Relaxed structures: PdNiF6

Films of PdNiF6 with (10-10) faces were cut to different thicknesses. Each has the bulk's composition, and bare surfaces. The in-plane lattice was held at the bulk's, and all atoms relaxed.

The (10-10) surface of PdNiF6 (R-3), 4.3 Å film, spin-polarized, relaxed in r2SCAN:
24
Lattice="13.4929 0 0 0 4.8904 0 0 0 16.0336" pbc="T T F"
F 11.941 0.575 5.804
F 9.315 0.902 6.277
F 4.936 3.186 6.487
Pd 10.954 1.905 6.652
F 3.59 0.814 6.912
F 12.584 2.96 7.017
F 2.073 3.259 7.011
F 0.817 0.862 7.073
F 9.89 3.357 7.428
F 7.337 4.077 7.6
Ni 4.044 2.492 7.83
Pd 2.249 0 8.017
Ni 8.995 0 8.017
Ni 0.454 2.398 8.204
F 10.654 0.814 8.434
F 8.101 1.534 8.605
F 2.425 1.631 9.023
F 5.407 1.931 9.017
F 3.681 4.028 8.96
F 0.907 4.077 9.122
Pd 7.037 2.986 9.382
F 13.054 1.705 9.546
F 8.675 3.988 9.756
F 6.049 4.316 10.23

The (10-10) surface of PdNiF6 (R-3), 4.3 Å film, spin-polarized, relaxed in PBEsol:
24
Lattice="13.4269 0 0 0 4.9119 0 0 0 16.0336" pbc="T T F"
F 11.898 0.649 5.74
F 9.285 0.898 6.269
F 4.885 3.162 6.446
Pd 10.901 1.928 6.65
F 3.576 0.815 6.895
F 12.502 3.012 7.011
F 1.956 3.3 6.999
F 0.793 0.916 7.126
F 9.838 3.347 7.461
F 7.292 4.095 7.607
Ni 4.058 2.467 7.818
Pd 2.238 0 8.017
Ni 8.951 0 8.017
Ni 0.417 2.444 8.216
F 10.61 0.817 8.426
F 8.064 1.565 8.572
F 3.682 3.996 8.908
F 2.52 1.612 9.035
F 5.401 1.9 9.023
F 0.899 4.097 9.139
Pd 7.002 2.984 9.383
F 13.017 1.75 9.588
F 8.617 4.014 9.765
F 6.005 4.263 10.294

The (10-10) surface of PdNiF6 (R-3), 5.7 Å film, spin-polarized, relaxed in r2SCAN:
32
Lattice="13.4929 0 0 0 4.8904 0 0 0 17.4515" pbc="T T F"
F 5.39 3.627 5.632
F 12.228 0.888 6.513
F 1.353 4.333 6.452
F 3.466 1.035 6.557
Ni 4.651 2.507 6.732
F 7.897 0.502 6.935
Pd 11.151 2.349 6.885
F 9.972 3.92 6.928
Pd 2.328 0.143 7.874
F 1.209 1.733 7.876
F 12.605 3.325 7.897
F 3.466 3.452 7.894
F 9.961 1.366 8.143
F 5.604 1.582 8.074
F 7.765 3.172 8.239
Ni 8.848 4.753 8.223
Ni 0.147 2.583 9.229
F 1.23 4.164 9.213
F 12.528 1.079 9.309
F 3.391 0.864 9.378
F 7.786 0.713 9.575
Pd 6.667 2.302 9.578
F 5.529 3.883 9.557
F 9.883 4.01 9.555
F 1.099 1.943 10.516
F 12.516 3.415 10.524
Pd 11.338 0.096 10.567
Ni 4.344 4.828 10.72
F 5.529 1.41 10.895
F 10.261 1.558 10.939
F 7.642 3.003 10.999
F 3.606 3.709 11.819

The (10-10) surface of PdNiF6 (R-3), 5.7 Å film, spin-polarized, relaxed in PBEsol:
32
Lattice="13.4269 0 0 0 4.9119 0 0 0 17.4515" pbc="T T F"
F 5.487 3.528 5.481
F 1.451 4.61 6.256
F 3.573 1.213 6.443
F 12.199 0.887 6.689
Ni 4.825 2.581 6.744
F 7.693 0.199 7.015
F 9.825 3.761 7.097
Pd 11.077 2.267 7.151
Pd 2.404 0.304 7.732
F 12.613 3.411 7.737
F 3.592 3.639 7.679
F 1.294 1.95 7.825
F 9.725 1.164 8.129
F 5.559 1.542 8.107
Ni 8.703 4.589 8.327
F 7.694 3.016 8.398
Ni 0.248 2.779 9.125
F 1.257 4.352 9.054
F 3.393 0.914 9.344
F 12.653 1.292 9.323
F 7.658 0.506 9.627
Pd 6.548 2.152 9.719
F 9.765 3.957 9.714
F 5.36 3.729 9.773
Pd 11.301 0.189 10.3
F 1.258 2.257 10.436
F 12.553 3.607 10.355
Ni 4.127 4.787 10.708
F 10.179 1.569 10.763
F 5.378 1.243 11.008
F 7.501 2.758 11.196
F 3.464 3.84 11.97

The (10-10) surface of PdNiF6 (R-3), 7.1 Å film, spin-polarized, relaxed in r2SCAN:
40
Lattice="13.4929 0 0 0 4.8904 0 0 0 18.8694" pbc="T T F"
F 5.18 3.532 5.585
F 12.315 1.015 6.398
Ni 4.473 2.425 6.726
Pd 11.229 2.487 6.708
F 10.04 4.055 6.711
F 1.289 4.164 6.71
F 7.954 0.625 6.775
F 3.42 0.84 6.76
F 10.006 1.53 7.966
F 5.657 1.684 8.025
F 12.501 3.262 7.994
Ni 8.946 4.888 8.036
F 1.175 1.545 8.142
F 3.418 3.278 8.059
F 7.828 3.313 8.082
Pd 2.296 4.864 8.105
F 10.039 4.126 9.331
F 7.871 0.846 9.396
F 12.313 0.888 9.431
Ni 0 2.445 9.435
Pd 6.746 2.445 9.435
F 1.18 4.002 9.438
F 3.454 0.765 9.539
F 5.622 4.045 9.474
F 12.318 3.345 10.727
Ni 4.547 0.003 10.834
Pd 11.197 0.027 10.765
F 5.664 1.578 10.787
F 10.075 1.612 10.811
F 7.836 3.206 10.844
F 0.992 1.629 10.876
F 3.487 3.36 10.904
Ni 9.02 2.466 12.143
F 10.073 4.051 12.109
F 5.539 4.265 12.094
F 12.204 0.727 12.16
F 3.453 0.835 12.158
Pd 2.264 2.404 12.162
F 1.178 3.876 12.472
F 8.313 1.358 13.285

The (10-10) surface of PdNiF6 (R-3), 7.1 Å film, spin-polarized, relaxed in PBEsol:
40
Lattice="13.4269 0 0 0 4.9119 0 0 0 18.8694" pbc="T T F"
F 4.866 3.432 5.398
F 12.377 1.159 6.371
F 7.829 0.513 6.697
Ni 4.448 2.446 6.744
F 9.938 4.019 6.69
F 1.348 4.177 6.735
F 3.422 0.873 6.802
Pd 11.224 2.546 6.753
F 9.907 1.413 7.769
F 5.631 1.698 7.987
F 7.784 3.293 8.049
F 12.538 3.345 7.999
Ni 8.86 4.863 7.971
F 3.482 3.32 8.094
F 1.164 1.541 8.193
Pd 2.315 4.884 8.157
F 7.847 0.796 9.288
F 9.997 4.127 9.263
F 12.205 0.958 9.383
Ni 0 2.456 9.435
Pd 6.713 2.456 9.435
F 1.222 3.954 9.486
F 3.43 0.785 9.606
F 5.58 4.116 9.581
Pd 11.112 0.028 10.713
F 12.263 3.371 10.677
F 5.643 1.619 10.821
F 9.944 1.592 10.775
Ni 4.567 0.049 10.898
F 0.888 1.567 10.87
F 7.795 3.213 10.882
F 3.52 3.499 11.1
F 12.079 0.734 12.135
Pd 2.202 2.365 12.117
Ni 8.978 2.466 12.126
F 10.005 4.039 12.067
F 3.489 0.893 12.18
F 5.598 4.399 12.172
F 1.05 3.753 12.498
F 8.561 1.48 13.471
